Relaxed crystal structures

MgSc2Zr2N5 (Immm), relaxed in r2SCAN:
{"group": "Immm", "cell": {"a": 3.201, "b": 15.997, "c": 4.485}, "sites": [["Mg", "2a", 0, 0, 0], ["Zr", "4g", 0, 0.4011, 0], ["Sc", "4g", 0, 0.1997, 0], ["N", "2c", 0, 0, 0.5], ["N", "4h", 0, 0.3982, 0.5], ["N", "4h", 0, 0.199, 0.5]]}

MgScZr2N4 (P4/mmm), relaxed in r2SCAN:
{"group": "P4/mmm", "cell": {"a": 4.528, "c": 4.482}, "sites": [["Mg", "1a", 0, 0, 0], ["Sc", "1c", 0.5, 0.5, 0], ["Zr", "2e", 0, 0.5, 0.5], ["N", "1b", 0, 0, 0.5], ["N", "1d", 0.5, 0.5, 0.5], ["N", "2f", 0, 0.5, 0]]}

Mg4Sc2Zr3N9 (Immm), relaxed in r2SCAN:
{"group": "Immm", "cell": {"a": 9.593, "b": 9.545, "c": 4.446}, "sites": [["Zr", "2a", 0, 0, 0], ["Zr", "4e", 0.3296, 0, 0], ["Sc", "4g", 0, 0.3294, 0], ["Mg", "8n", 0.334, 0.3325, 0], ["N", "2c", 0, 0, 0.5], ["N", "4f", 0.3391, 0, 0.5], ["N", "4h", 0, 0.3404, 0.5], ["N", "8n", 0.1646, 0.1615, 0]]}

Mg2Sc4Zr3N9 (Immm), relaxed in r2SCAN:
{"group": "Immm", "cell": {"a": 9.597, "b": 9.572, "c": 4.488}, "sites": [["Zr", "2a", 0, 0, 0], ["Zr", "4e", 0.3362, 0, 0], ["Mg", "4g", 0, 0.3343, 0], ["Sc", "8n", 0.3331, 0.3315, 0], ["N", "2c", 0, 0, 0.5], ["N", "4f", 0.3282, 0, 0.5], ["N", "4h", 0, 0.3364, 0.5], ["N", "8n", 0.1688, 0.1628, 0]]}

MgSc3Zr2N6 (C2/m), relaxed in r2SCAN:
{"group": "C2/m", "cell": {"a": 5.527, "b": 9.566, "c": 5.528, "beta": 109.45}, "sites": [["Mg", "2b", 0, 0.5, 0], ["Zr", "4g", 0, 0.1671, 0], ["Sc", "2c", 0, 0, 0.5], ["Sc", "4h", 0, 0.3355, 0.5], ["N", "4i", 0.2454, 0, 0.2501], ["N", "8j", 0.2521, 0.3311, 0.249]]}

MgSc2AlZr2N6 (C2/m), relaxed in r2SCAN:
{"group": "C2/m", "cell": {"a": 5.477, "b": 9.402, "c": 5.451, "beta": 109.74}, "sites": [["Mg", "2b", 0, 0.5, 0], ["Zr", "4g", 0, 0.1671, 0], ["Al", "2c", 0, 0, 0.5], ["Sc", "4h", 0, 0.3359, 0.5], ["N", "4i", 0.2339, 0, 0.2615], ["N", "8j", 0.2573, 0.3381, 0.2545]]}

LiSc5Zr3N9 (Imm2), relaxed in r2SCAN:
{"group": "Imm2", "cell": {"a": 9.604, "b": 4.494, "c": 9.583}, "sites": [["Zr", "2a", 0, 0, 0.002], ["Zr", "4c", 0.3372, 0, -0.0099], ["Li", "2a", 0, 0, 0.329], ["Sc", "2a", 0, 0, 0.6589], ["Sc", "4c", 0.3288, 0, 0.3272], ["Sc", "4c", 0.3361, 0, 0.6649], ["N", "2b", 0, 0.5, -0.0034], ["N", "2b", 0, 0.5, 0.3326], ["N", "2b", 0, 0.5, 0.659], ["N", "4c", 0.173, 0, 0.5007], ["N", "4c", 0.171, 0, 0.1536], ["N", "4c", 0.1677, 0, 0.8297]]}

LiMgSc6Zr4N12 (Fmm2), relaxed in r2SCAN:
{"group": "Fmm2", "cell": {"a": 6.398, "b": 8.997, "c": 19.15}, "sites": [["Zr", "4a", 0, 0, 0.001], ["Zr", "4a", 0, 0, 0.4983], ["Zr", "8b", 0.25, 0.25, 0.2478], ["Li", "4a", 0, 0, 0.1674], ["Mg", "4a", 0, 0, 0.8323], ["Sc", "4a", 0, 0, 0.3287], ["Sc", "4a", 0, 0, 0.6672], ["Sc", "8b", 0.25, 0.25, 0.0847], ["Sc", "8b", 0.25, 0.25, 0.4135], ["N", "8c", 0, 0.249, -0.0011], ["N", "8c", 0, 0.2591, 0.1669], ["N", "8c", 0, 0.2451, 0.3312], ["N", "8d", 0.2542, 0, 0.251], ["N", "8d", 0.2555, 0, 0.0776], ["N", "8d", 0.25, 0, 0.4176]]}

LiSc5Zr3N9 (Cm), relaxed in r2SCAN:
{"group": "Cm", "cell": {"a": 5.533, "b": 9.57, "c": 7.826, "beta": 90.18}, "sites": [["Li", "2a", -0.0006, 0, -0.0025], ["Zr", "4b", 0.0005, 0.3328, -0.0028], ["Zr", "2a", 0.3294, 0, 0.3333], ["Sc", "4b", 0.3333, 0.3345, 0.3336], ["Sc", "2a", 0.6697, 0, 0.6678], ["Sc", "4b", 0.6637, 0.3346, 0.6678], ["N", "2a", 0.6508, 0, 0.1698], ["N", "4b", 0.6741, 0.3279, 0.1701], ["N", "2a", 0.0006, 0, 0.4996], ["N", "4b", -0.0026, 0.3346, 0.4984], ["N", "2a", 0.3484, 0, 0.8309], ["N", "4b", 0.3257, 0.3259, 0.8309]]}

LiSc5Zr3N9 (Fmm2), relaxed in r2SCAN:
{"group": "Fmm2", "cell": {"a": 13.56, "b": 4.486, "c": 13.608}, "sites": [["Li", "4a", 0, 0, -0.0017], ["Zr", "8d", 0.3381, 0, -0.0013], ["Zr", "4a", 0, 0, 0.6663], ["Sc", "4a", 0, 0, 0.3348], ["Sc", "8d", 0.3358, 0, 0.3343], ["Sc", "8d", 0.3346, 0, 0.6668], ["N", "4a", 0, 0, 0.5014], ["N", "4a", 0, 0, 0.173], ["N", "4a", 0, 0, 0.8259], ["N", "8d", 0.1729, 0, -0.0001], ["N", "8d", 0.1661, 0, 0.3352], ["N", "8d", 0.1656, 0, 0.6655]]}
